Relaxed structures from a DFT study of Al on Ti's site next to a vacancy of O in TiO2 (P42/mnm)

They can include metastable forms, forms that only their symmetry keeps from distorting, and reference structures, such as a clean host or a free molecule. Many lattices were held, and may come from another functional. Learned potentials proposed many of the starting structures, and made any amorphous part.

A supercell with the defect (1 Al, 95 O and 47 Ti atoms, net moment 1 μB), relaxed in HSE06:
143
Lattice="0 9.1924 8.8595 9.1924 0 -8.8595 0 9.1924 -8.8595" pbc="T T T"
O 7.798 7.779 -14.753
Ti 9.158 9.23 -14.726
O 8.283 5.48 -13.264
Ti 6.92 6.921 -13.25
O 8.289 10.09 -13.302
Ti 9.154 4.569 -11.85
Ti 9.094 13.772 -11.869
O 7.776 7.799 -11.796
Ti 4.476 9.084 -11.799
O 6.015 10.606 -11.793
O 7.794 12.388 -11.835
Ti 6.964 11.493 -10.423
O 8.273 5.478 -10.307
Ti 6.881 6.883 -10.294
O 5.44 8.274 -10.284
O 3.682 10.032 -10.287
O 8.305 10.112 -10.331
O 5.52 12.9 -10.334
O 8.337 14.71 -10.345
O 7.785 3.184 -8.854
O 5.998 5.997 -8.851
O 7.779 7.804 -8.861
Ti 4.83 9.423 -8.864
O 1.403 10.593 -8.855
O 6.071 10.665 -8.864
O 3.21 12.374 -8.86
O 7.837 12.429 -8.873
Ti 9.153 13.74 -8.867
O 6.014 15.198 -8.862
O 7.805 16.979 -8.861
Ti 0.06 9.12 -8.762
Ti 9.17 9.179 -8.819
Ti 4.623 13.77 -8.822
O 8.323 0.865 -7.381
Ti 6.861 2.381 -7.432
O 5.476 3.713 -7.384
O 3.661 5.534 -7.385
O 8.286 5.486 -7.381
Ti 6.888 6.843 -7.354
O 0.95 8.253 -7.4
O 5.445 8.281 -7.44
O 3.685 10.044 -7.44
O 8.314 10.109 -7.388
Ti 2.272 11.474 -7.351
O 5.519 12.906 -7.393
O 8.317 14.695 -7.393
Ti 6.96 11.569 -7.278
Ti 6.905 16.033 -7.345
Al 2.131 6.739 -7.232
O 3.148 7.744 -6.045
Ti 4.428 9.018 -5.971
O 5.987 1.392 -5.912
O 3.189 3.197 -5.894
O 7.775 3.182 -5.913
Ti 9.17 4.547 -5.932
Ti 4.552 4.644 -5.866
O 1.345 5.94 -5.874
O 5.986 6.008 -5.914
O 7.774 7.8 -5.914
Ti 9.186 9.195 -5.862
O 1.412 10.587 -5.913
O 6.027 10.624 -5.933
O 3.204 12.373 -5.914
O 7.797 12.394 -5.877
Ti 4.563 13.82 -5.866
O 6.008 15.189 -5.908
Ti 6.801 2.242 -4.474
O 5.462 8.282 -4.455
O 3.682 10.062 -4.454
O 3.699 14.696 -4.455
O 3.694 0.88 -4.402
Ti 2.37 2.301 -4.391
O 0.886 3.686 -4.405
O 5.491 3.695 -4.441
O 3.716 5.488 -4.414
O 8.282 5.479 -4.44
Ti 2.273 6.889 -4.365
Ti 6.878 6.965 -4.399
O 0.89 8.316 -4.404
O 8.303 10.083 -4.426
Ti 6.827 11.431 -4.439
Ti 2.316 11.515 -4.398
O 0.88 12.88 -4.441
O 5.489 12.895 -4.422
O 5.477 17.48 -4.411
O 6.009 6.002 -2.952
O 7.791 7.794 -2.964
Ti 4.555 9.219 -2.981
O 5.996 10.589 -2.954
O 3.195 12.391 -2.965
O 1.363 15.14 -3.034
O 3.204 3.177 -2.937
Ti 4.658 4.616 -2.909
O 1.352 5.947 -2.866
O 3.238 7.834 -2.88
Ti 0.05 9.179 -2.92
O 1.405 10.608 -2.947
O 7.777 12.369 -2.935
Ti 4.675 13.76 -2.893
O 5.997 15.198 -2.945
O 3.165 16.947 -2.93
Ti 2.32 6.865 -1.568
Ti 2.127 15.905 -1.645
O 3.717 5.482 -1.478
O 0.89 8.307 -1.476
O 5.512 8.314 -1.468
O 3.72 10.103 -1.469
O 8.304 10.078 -1.488
Ti 6.968 11.441 -1.493
O 0.925 12.925 -1.478
O 5.476 12.905 -1.476
O 3.699 14.728 -1.472
O 0.948 17.479 -1.482
Ti 2.293 2.318 -1.43
O 0.885 3.677 -1.448
Ti 6.91 6.939 -1.44
Ti 2.267 11.533 -1.446
Ti 0.021 4.622 -0.039
O 1.395 5.986 0.014
O 3.206 7.797 0.018
Ti 4.617 9.214 -0.04
O 1.414 10.604 -0.001
O 6.006 10.597 0.012
O 3.194 12.398 0.002
Ti 4.507 13.817 0.044
O 1.558 15.339 0.019
Ti 2.301 6.913 1.361
O 0.893 3.689 1.481
O 3.707 5.485 1.471
O 0.89 8.297 1.469
O 5.5 8.299 1.491
O 3.708 10.091 1.49
Ti 2.293 11.434 1.513
O 0.909 12.908 1.467
O 1.396 5.994 2.945
O 3.197 7.795 2.933
Ti 4.635 9.16 2.919
O 1.407 10.596 2.953
Ti 0.078 13.801 2.956
Ti 2.305 6.886 4.269
O 0.902 8.298 4.418
Ti 0.056 9.229 5.946
O 1.41 10.588 5.914
